Relaxed surfaces of MoHfCo2Si2 (Pmn21)

Miller indices refer to the conventional cell with roughly a = 3.6 Å, b = 6.2 Å, c = 7.0 Å. A slab's termination, or an adsorbate's site, needn't be the most stable one. Unless it was free, the lattice is the bulk crystal's, which may come from another functional.

A (120) slab with H added as an adsorbate (Co16HHf8Mo8Si16), relaxed in RPBE with the first 28 atoms held:
49
Lattice="7.1363 0 0 0 9.6638 0 0 0 23.7303" pbc="T T F"
Si 6.264 7.11 6.212
Si 4.467 2.099 6.377
Hf 5.767 4.478 6.565
Mo 4.881 9.308 6.856
Co 6.665 1.719 7.034
Co 4.073 6.478 7.039
Co 3.17 3.949 7.163
Co 0.413 8.751 7.179
Si 0.901 3.538 7.501
Hf 2.19 1.186 7.553
Mo 1.245 6.076 7.574
Si 2.675 8.192 7.628
Si 6.376 0.242 8.748
Si 4.427 4.959 8.788
Hf 5.861 7.229 8.912
Mo 4.857 2.39 8.998
Co 6.687 4.474 9.279
Co 4.017 9.24 9.333
Co 0.492 1.98 9.459
Co 3.113 6.736 9.526
Hf 2.242 3.932 9.87
Mo 1.31 8.806 9.901
Si 0.863 6.235 10.099
Si 2.763 1.305 10.187
Si 6.331 3.027 11.043
Si 4.431 7.761 11.131
Mo 4.878 5.19 11.329
Hf 5.81 0.401 11.361
Co 6.678 7.255 11.704
Co 4.054 2.359 11.774
Co 0.435 4.762 11.902
Co 3.121 9.521 11.943
Mo 1.299 1.944 12.235
Hf 2.295 6.762 12.316
Si 0.862 9.031 12.436
Si 2.796 4.093 12.486
Si 6.215 5.807 13.614
Si 4.456 0.806 13.721
Hf 5.781 3.138 13.676
Mo 4.796 7.925 13.656
Co 6.726 0.379 14.044
Co 3.974 5.209 14.11
Co 3.116 2.653 14.24
Co 0.502 7.513 14.186
Mo 1.28 4.691 14.365
Hf 2.195 9.519 14.657
Si 0.906 2.226 14.836
H 4.18 3.746 14.997
Si 2.688 6.894 15.002

A (120) slab with H added as an adsorbate (Co16HHf8Mo8Si16), relaxed in RPBE with the first 28 atoms held:
49
Lattice="7.1363 0 0 0 9.6638 0 0 0 23.7303" pbc="T T F"
Si 6.264 7.11 6.212
Si 4.467 2.099 6.377
Hf 5.767 4.478 6.565
Mo 4.881 9.308 6.856
Co 6.665 1.719 7.034
Co 4.073 6.478 7.039
Co 3.17 3.949 7.163
Co 0.413 8.751 7.179
Si 0.901 3.538 7.501
Hf 2.19 1.186 7.553
Mo 1.245 6.076 7.574
Si 2.675 8.192 7.628
Si 6.376 0.242 8.748
Si 4.427 4.959 8.788
Hf 5.861 7.229 8.912
Mo 4.857 2.39 8.998
Co 6.687 4.474 9.279
Co 4.017 9.24 9.333
Co 0.492 1.98 9.459
Co 3.113 6.736 9.526
Hf 2.242 3.932 9.87
Mo 1.31 8.806 9.901
Si 0.863 6.235 10.099
Si 2.763 1.305 10.187
Si 6.331 3.027 11.043
Si 4.431 7.761 11.131
Mo 4.878 5.19 11.329
Hf 5.81 0.401 11.361
Co 6.686 7.262 11.702
Co 4.057 2.354 11.772
Co 0.446 4.757 11.89
Co 3.126 9.517 11.954
Mo 1.282 1.931 12.238
Hf 2.282 6.755 12.306
Si 0.863 9.034 12.449
Si 2.799 4.089 12.48
Si 6.248 5.81 13.601
Si 4.472 0.825 13.708
Hf 5.77 3.159 13.674
Mo 4.826 7.945 13.676
Co 3.984 5.244 14.041
Co 6.743 0.378 14.108
Co 3.095 2.623 14.197
Co 0.493 7.53 14.231
Mo 1.314 4.689 14.378
Hf 2.224 9.527 14.657
Si 0.902 2.238 14.862
H 6.371 8.552 14.86
Si 2.701 6.895 15.001

A (120) slab with NH2 added as an adsorbate (Co16H2Hf8Mo8NSi16), relaxed in RPBE with the first 28 atoms held:
51
Lattice="7.1363 0 0 0 9.6638 0 0 0 23.7303" pbc="T T F"
Si 6.264 7.11 6.212
Si 4.467 2.099 6.377
Hf 5.767 4.478 6.565
Mo 4.881 9.308 6.856
Co 6.665 1.719 7.034
Co 4.073 6.478 7.039
Co 3.17 3.949 7.163
Co 0.413 8.751 7.179
Si 0.901 3.538 7.501
Hf 2.19 1.186 7.553
Mo 1.245 6.076 7.574
Si 2.675 8.192 7.628
Si 6.376 0.242 8.748
Si 4.427 4.959 8.788
Hf 5.861 7.229 8.912
Mo 4.857 2.39 8.998
Co 6.687 4.474 9.279
Co 4.017 9.24 9.333
Co 0.492 1.98 9.459
Co 3.113 6.736 9.526
Hf 2.242 3.932 9.87
Mo 1.31 8.806 9.901
Si 0.863 6.235 10.099
Si 2.763 1.305 10.187
Si 6.331 3.027 11.043
Si 4.431 7.761 11.131
Mo 4.878 5.19 11.329
Hf 5.81 0.401 11.361
Co 6.686 7.262 11.701
Co 4.052 2.356 11.775
Co 0.438 4.76 11.896
Co 3.122 9.52 11.944
Mo 1.283 1.935 12.224
Hf 2.299 6.783 12.343
Si 2.792 4.102 12.488
Si 0.873 9.046 12.452
Si 6.231 5.771 13.637
Mo 4.922 7.941 13.601
Si 4.432 0.785 13.726
Hf 5.745 3.125 13.676
Co 6.722 0.351 14.067
Co 3.985 5.22 14.079
Co 3.078 2.614 14.201
Co 0.483 7.491 14.156
Mo 1.296 4.65 14.4
Si 0.881 2.194 14.839
Hf 2.194 9.477 14.753
Si 2.643 6.788 15.046
N 2.778 8.053 16.465
H 3.71 8.124 16.883
H 2.101 7.878 17.213

A (120) slab with NH2 added as an adsorbate (Co16H2Hf8Mo8NSi16), relaxed in RPBE with the first 28 atoms held:
51
Lattice="7.1363 0 0 0 9.6638 0 0 0 23.7303" pbc="T T F"
Si 6.264 7.11 6.212
Si 4.467 2.099 6.377
Hf 5.767 4.478 6.565
Mo 4.881 9.308 6.856
Co 6.665 1.719 7.034
Co 4.073 6.478 7.039
Co 3.17 3.949 7.163
Co 0.413 8.751 7.179
Si 0.901 3.538 7.501
Hf 2.19 1.186 7.553
Mo 1.245 6.076 7.574
Si 2.675 8.192 7.628
Si 6.376 0.242 8.748
Si 4.427 4.959 8.788
Hf 5.861 7.229 8.912
Mo 4.857 2.39 8.998
Co 6.687 4.474 9.279
Co 4.017 9.24 9.333
Co 0.492 1.98 9.459
Co 3.113 6.736 9.526
Hf 2.242 3.932 9.87
Mo 1.31 8.806 9.901
Si 0.863 6.235 10.099
Si 2.763 1.305 10.187
Si 6.331 3.027 11.043
Si 4.431 7.761 11.131
Mo 4.878 5.19 11.329
Hf 5.81 0.401 11.361
Co 6.674 7.25 11.702
Co 4.062 2.351 11.776
Co 0.439 4.761 11.939
Co 3.118 9.515 11.929
Mo 1.303 1.945 12.236
Hf 2.299 6.775 12.316
Si 0.859 9.038 12.426
Si 2.826 4.063 12.498
Si 6.18 5.842 13.604
Si 4.424 0.8 13.66
Mo 4.784 7.953 13.657
Hf 5.738 3.163 13.813
Co 6.703 0.4 14.019
Co 3.909 5.344 14.016
Co 0.474 7.537 14.182
Co 3.146 2.652 14.308
Mo 1.241 4.728 14.3
Hf 2.172 9.532 14.652
Si 0.925 2.248 14.811
Si 2.633 6.931 15.034
N 4.552 3.122 15.675
H 4.694 2.331 16.307
H 4.32 3.93 16.255

A (120) slab with NH2 added as an adsorbate (Co16H2Hf8Mo8NSi16), relaxed in RPBE with the first 28 atoms held:
51
Lattice="7.1363 0 0 0 9.6638 0 0 0 23.7303" pbc="T T F"
Si 6.264 7.11 6.212
Si 4.467 2.099 6.377
Hf 5.767 4.478 6.565
Mo 4.881 9.308 6.856
Co 6.665 1.719 7.034
Co 4.073 6.478 7.039
Co 3.17 3.949 7.163
Co 0.413 8.751 7.179
Si 0.901 3.538 7.501
Hf 2.19 1.186 7.553
Mo 1.245 6.076 7.574
Si 2.675 8.192 7.628
Si 6.376 0.242 8.748
Si 4.427 4.959 8.788
Hf 5.861 7.229 8.912
Mo 4.857 2.39 8.998
Co 6.687 4.474 9.279
Co 4.017 9.24 9.333
Co 0.492 1.98 9.459
Co 3.113 6.736 9.526
Hf 2.242 3.932 9.87
Mo 1.31 8.806 9.901
Si 0.863 6.235 10.099
Si 2.763 1.305 10.187
Si 6.331 3.027 11.043
Si 4.431 7.761 11.131
Mo 4.878 5.19 11.329
Hf 5.81 0.401 11.361
Co 6.688 7.278 11.71
Co 4.051 2.347 11.768
Co 0.445 4.758 11.899
Co 3.114 9.521 11.93
Mo 1.284 1.926 12.222
Hf 2.288 6.77 12.29
Si 2.803 4.09 12.473
Si 0.886 9.052 12.514
Si 6.238 5.811 13.607
Mo 4.81 7.921 13.649
Si 4.39 0.784 13.724
Hf 5.713 3.149 13.671
Co 3.982 5.237 14.042
Co 6.689 0.395 14.064
Co 3.071 2.638 14.2
Co 0.502 7.524 14.201
Mo 1.295 4.686 14.359
Si 0.851 2.253 14.792
Si 2.669 6.842 14.967
Hf 2.176 9.538 15.003
N 2.26 9.651 17.049
H 2.902 0.573 17.586
H 1.669 9.146 17.711

A (112) slab with H added as an adsorbate (Co16HHf8Mo8Si16), relaxed in RPBE with the first 27 atoms held:
49
Lattice="7.2828 0 0 -3.5894 9.5438 0 0 0 23.3703" pbc="T T F"
Si 4.599 6.947 6.22
Si 2.012 9.468 6.364
Co -0.351 1.807 6.459
Hf 1.445 3.91 6.642
Hf -0.527 8.592 6.611
Co 4.117 4.853 6.878
Co -0.581 6.002 6.913
Mo 2.138 6.92 7.176
Si 1.726 1.282 7.313
Mo 4.175 1.932 7.306
Si -1.198 3.783 7.259
Co -3.262 8.903 7.408
Si 2.792 4.901 8.647
Co 1.55 9.156 8.619
Si 0.212 7.303 8.769
Hf -2.371 6.543 8.919
Hf -0.399 1.703 8.996
Co 2.339 2.693 9.172
Co 4.809 3.818 9.257
Mo 0.289 4.759 9.408
Mo -1.213 9.418 9.536
Si 4.3 1.644 9.769
Si 3.567 8.679 9.767
Co 2.174 6.835 9.882
Si 0.946 2.798 11.016
Co -0.296 7.053 10.988
Si -1.634 5.2 11.138
Hf 3.089 4.409 11.315
Hf 1.502 9.203 11.418
Co 0.472 0.589 11.595
Co 2.952 1.726 11.635
Mo 5.714 2.64 11.847
Mo 4.251 7.322 11.856
Si 1.701 6.559 12.047
Si -1.123 9.054 12.049
Co 0.304 4.707 12.239
Co 5.196 4.998 13.481
Si 6.474 0.594 13.65
Hf 1.243 2.336 13.663
Si 3.782 3.147 13.658
Mo 3.929 0.643 13.842
Hf -0.273 7.149 13.77
Co 2.342 7.949 13.818
Co -2.356 9.028 13.937
Mo 2.396 5.301 14.029
Co 5.965 2.715 14.291
Si 4.323 6.907 14.44
Si 0.016 4.572 14.612
H 2.155 0.661 14.747

A (112) slab with H added as an adsorbate (Co16HHf8Mo8Si16), relaxed in RPBE with the first 27 atoms held:
49
Lattice="7.2828 0 0 -3.5894 9.5438 0 0 0 23.3703" pbc="T T F"
Si 4.599 6.947 6.22
Si 2.012 9.468 6.364
Co -0.351 1.807 6.459
Hf 1.445 3.91 6.642
Hf -0.527 8.592 6.611
Co 4.117 4.853 6.878
Co -0.581 6.002 6.913
Mo 2.138 6.92 7.176
Si 1.726 1.282 7.313
Mo 4.175 1.932 7.306
Si -1.198 3.783 7.259
Co -3.262 8.903 7.408
Si 2.792 4.901 8.647
Co 1.55 9.156 8.619
Si 0.212 7.303 8.769
Hf -2.371 6.543 8.919
Hf -0.399 1.703 8.996
Co 2.339 2.693 9.172
Co 4.809 3.818 9.257
Mo 0.289 4.759 9.408
Mo -1.213 9.418 9.536
Si 4.3 1.644 9.769
Si 3.567 8.679 9.767
Co 2.174 6.835 9.882
Si 0.946 2.798 11.016
Co -0.296 7.053 10.988
Si -1.634 5.2 11.138
Hf 3.088 4.416 11.313
Hf 1.502 9.202 11.423
Co 0.471 0.594 11.603
Co 2.952 1.734 11.635
Mo 5.718 2.65 11.834
Mo 4.259 7.318 11.846
Si -1.128 9.067 12.043
Si 1.696 6.56 12.058
Co 0.307 4.701 12.239
Co 5.2 4.989 13.468
Hf 1.237 2.357 13.647
Si 3.777 3.146 13.646
Si 6.485 0.587 13.65
Mo 3.956 0.639 13.84
Hf -0.268 7.186 13.803
Co 2.368 7.942 13.819
Mo 2.37 5.28 14.044
Co -2.355 9.017 13.952
Co 5.949 2.701 14.29
Si 4.312 6.873 14.413
Si -0.004 4.58 14.611
H -0.862 9.054 14.838

A (112) slab with H added as an adsorbate (Co16HHf8Mo8Si16), relaxed in RPBE with the first 27 atoms held:
49
Lattice="7.2828 0 0 -3.5894 9.5438 0 0 0 23.3703" pbc="T T F"
Si 0.014 4.541 6.25
Si 4.3 6.866 6.379
Co 5.959 2.685 6.604
Mo 2.391 5.254 6.792
Co -2.433 8.99 6.927
Co 2.346 7.961 7.016
Mo 3.992 0.649 7.059
Hf -0.302 7.129 7.068
Hf 1.251 2.322 7.229
Si 6.48 0.587 7.32
Si 3.789 3.145 7.266
Co 5.213 4.984 7.391
Co 0.327 4.731 8.619
Si 1.72 6.575 8.734
Si -1.136 9.084 8.732
Mo 4.224 7.314 8.965
Mo 5.725 2.655 9.093
Co 2.962 1.714 9.244
Co 0.492 0.59 9.329
Hf 1.448 9.143 9.505
Hf 3.065 4.439 9.582
Si -1.634 5.2 9.732
Si 0.946 2.798 9.854
Co -0.296 7.053 9.882
Co 2.174 6.835 10.988
Si 4.3 1.644 11.101
Si 3.567 8.679 11.103
Mo -1.219 9.438 11.397
Mo 0.262 4.741 11.488
Co 2.316 2.684 11.72
Co 4.837 3.811 11.656
Hf -0.384 1.736 11.94
Hf -2.361 6.525 11.954
Si 0.203 7.324 12.056
Si 2.769 4.889 12.184
Co 1.567 9.15 12.241
Co -3.266 8.893 13.474
Si 1.723 1.27 13.612
Mo 4.17 1.915 13.573
Si -1.209 3.778 13.679
Mo 2.124 6.908 13.69
Co 4.096 4.84 13.982
Co -0.603 6.019 13.973
Hf 1.465 3.891 14.204
Hf -0.535 8.586 14.242
Co -0.355 1.797 14.453
Si 2.004 9.461 14.499
Si 4.577 6.94 14.635
H 0.935 5.927 14.837

A (112) slab with NH2 added as an adsorbate (Co16H2Hf8Mo8NSi16), relaxed in RPBE with the first 27 atoms held:
51
Lattice="7.2828 0 0 -3.5894 9.5438 0 0 0 23.3703" pbc="T T F"
Si 4.599 6.947 6.22
Si 2.012 9.468 6.364
Co -0.351 1.807 6.459
Hf 1.445 3.91 6.642
Hf -0.527 8.592 6.611
Co 4.117 4.853 6.878
Co -0.581 6.002 6.913
Mo 2.138 6.92 7.176
Si 1.726 1.282 7.313
Mo 4.175 1.932 7.306
Si -1.198 3.783 7.259
Co -3.262 8.903 7.408
Si 2.792 4.901 8.647
Co 1.55 9.156 8.619
Si 0.212 7.303 8.769
Hf -2.371 6.543 8.919
Hf -0.399 1.703 8.996
Co 2.339 2.693 9.172
Co 4.809 3.818 9.257
Mo 0.289 4.759 9.408
Mo -1.213 9.418 9.536
Si 4.3 1.644 9.769
Si 3.567 8.679 9.767
Co 2.174 6.835 9.882
Si 0.946 2.798 11.016
Co -0.296 7.053 10.988
Si -1.634 5.2 11.138
Hf 3.087 4.417 11.311
Hf 1.498 9.189 11.414
Co 0.486 0.591 11.562
Co 2.953 1.725 11.617
Mo 5.717 2.652 11.809
Mo 4.262 7.321 11.846
Si 1.677 6.553 12.06
Si -1.102 9.077 12.109
Co 0.304 4.692 12.244
Co 5.214 4.976 13.475
Si 6.473 0.63 13.574
Hf 1.277 2.317 13.63
Si 3.804 3.136 13.625
Co 2.439 7.953 13.741
Mo 3.981 0.629 13.938
Hf -0.254 7.168 13.899
Co -2.475 9.008 13.876
Mo 2.406 5.256 14.024
Co 5.967 2.704 14.296
Si 4.334 6.864 14.436
Si 0.034 4.545 14.605
N 0.225 8.68 15.501
H 1.087 8.581 16.045
H -0.535 8.868 16.16

A (112) slab with NH2 added as an adsorbate (Co16H2Hf8Mo8NSi16), relaxed in RPBE with the first 27 atoms held:
51
Lattice="7.2828 0 0 -3.5894 9.5438 0 0 0 23.3703" pbc="T T F"
Si 0.014 4.541 6.25
Si 4.3 6.866 6.379
Co 5.959 2.685 6.604
Mo 2.391 5.254 6.792
Co -2.433 8.99 6.927
Co 2.346 7.961 7.016
Mo 3.992 0.649 7.059
Hf -0.302 7.129 7.068
Hf 1.251 2.322 7.229
Si 6.48 0.587 7.32
Si 3.789 3.145 7.266
Co 5.213 4.984 7.391
Co 0.327 4.731 8.619
Si 1.72 6.575 8.734
Si -1.136 9.084 8.732
Mo 4.224 7.314 8.965
Mo 5.725 2.655 9.093
Co 2.962 1.714 9.244
Co 0.492 0.59 9.329
Hf 1.448 9.143 9.505
Hf 3.065 4.439 9.582
Si -1.634 5.2 9.732
Si 0.946 2.798 9.854
Co -0.296 7.053 9.882
Co 2.174 6.835 10.988
Si 4.3 1.644 11.101
Si 3.567 8.679 11.103
Mo -1.213 9.428 11.388
Mo 0.257 4.732 11.475
Co 4.817 3.817 11.643
Co 2.311 2.68 11.721
Hf -0.388 1.73 11.943
Hf -2.365 6.528 11.952
Si 0.207 7.317 12.053
Si 2.743 4.877 12.212
Co 1.57 9.151 12.227
Co -3.248 8.913 13.472
Si 1.728 1.272 13.594
Mo 4.175 1.971 13.561
Si -1.193 3.791 13.622
Mo 2.156 6.943 13.668
Co -0.556 6.01 13.931
Co 4.105 4.865 13.99
Hf -0.485 8.59 14.242
Si 5.637 0.011 14.437
Hf 1.493 3.919 14.383
Si 4.633 6.954 14.641
Co -0.299 1.898 14.663
N 0.645 2.972 16.14
H 1.189 2.358 16.75
H -0.054 3.441 16.721

A (112) slab with NH2 added as an adsorbate (Co16H2Hf8Mo8NSi16), relaxed in RPBE with the first 27 atoms held:
51
Lattice="7.2828 0 0 -3.5894 9.5438 0 0 0 23.3703" pbc="T T F"
Si 0.014 4.541 6.25
Si 4.3 6.866 6.379
Co 5.959 2.685 6.604
Mo 2.391 5.254 6.792
Co -2.433 8.99 6.927
Co 2.346 7.961 7.016
Mo 3.992 0.649 7.059
Hf -0.302 7.129 7.068
Hf 1.251 2.322 7.229
Si 6.48 0.587 7.32
Si 3.789 3.145 7.266
Co 5.213 4.984 7.391
Co 0.327 4.731 8.619
Si 1.72 6.575 8.734
Si -1.136 9.084 8.732
Mo 4.224 7.314 8.965
Mo 5.725 2.655 9.093
Co 2.962 1.714 9.244
Co 0.492 0.59 9.329
Hf 1.448 9.143 9.505
Hf 3.065 4.439 9.582
Si -1.634 5.2 9.732
Si 0.946 2.798 9.854
Co -0.296 7.053 9.882
Co 2.174 6.835 10.988
Si 4.3 1.644 11.101
Si 3.567 8.679 11.103
Mo -1.219 9.448 11.39
Mo 0.261 4.747 11.498
Co 4.849 3.812 11.639
Co 2.322 2.695 11.702
Hf -0.382 1.725 11.925
Hf -2.372 6.544 11.937
Si 0.227 7.333 12.053
Si 2.759 4.894 12.219
Co 1.571 9.155 12.251
Co -3.285 8.889 13.465
Si 1.724 1.282 13.592
Mo 4.165 1.946 13.57
Si -1.163 3.746 13.662
Co -0.659 6.012 13.817
Mo 2.147 6.925 13.779
Co 4.181 4.839 13.946
Hf -0.54 8.599 14.222
Hf 1.513 3.905 14.317
Co -0.332 1.79 14.455
Si 1.994 9.487 14.507
Si 4.618 6.949 14.632
N 1.59 5.641 15.637
H 0.735 5.967 16.099
H 2.354 5.742 16.31

A (112) slab with NH2 added as an adsorbate (Co16H2Hf8Mo8NSi16), relaxed in RPBE with the first 27 atoms held:
51
Lattice="7.2828 0 0 -3.5894 9.5438 0 0 0 23.3703" pbc="T T F"
Si 0.014 4.541 6.25
Si 4.3 6.866 6.379
Co 5.959 2.685 6.604
Mo 2.391 5.254 6.792
Co -2.433 8.99 6.927
Co 2.346 7.961 7.016
Mo 3.992 0.649 7.059
Hf -0.302 7.129 7.068
Hf 1.251 2.322 7.229
Si 6.48 0.587 7.32
Si 3.789 3.145 7.266
Co 5.213 4.984 7.391
Co 0.327 4.731 8.619
Si 1.72 6.575 8.734
Si -1.136 9.084 8.732
Mo 4.224 7.314 8.965
Mo 5.725 2.655 9.093
Co 2.962 1.714 9.244
Co 0.492 0.59 9.329
Hf 1.448 9.143 9.505
Hf 3.065 4.439 9.582
Si -1.634 5.2 9.732
Si 0.946 2.798 9.854
Co -0.296 7.053 9.882
Co 2.174 6.835 10.988
Si 4.3 1.644 11.101
Si 3.567 8.679 11.103
Mo 0.257 4.748 11.45
Mo -1.217 9.437 11.39
Co 4.825 3.815 11.645
Co 2.324 2.681 11.696
Hf -0.384 1.734 11.93
Hf -2.378 6.519 11.952
Si 0.203 7.326 12.05
Co 1.572 9.158 12.239
Si 2.723 4.852 12.251
Co -3.246 8.918 13.469
Si 1.74 1.31 13.584
Mo 4.19 1.954 13.56
Si -1.161 3.811 13.628
Mo 2.147 6.956 13.671
Co -0.551 6.026 13.928
Co 4.141 4.891 13.976
Hf -0.504 8.604 14.238
Co -0.337 1.838 14.458
Hf 1.509 3.905 14.533
Si 2.036 9.5 14.486
Si 4.633 6.976 14.643
N 1.459 3.758 16.576
H 2.053 3.182 17.173
H 0.824 4.286 17.177
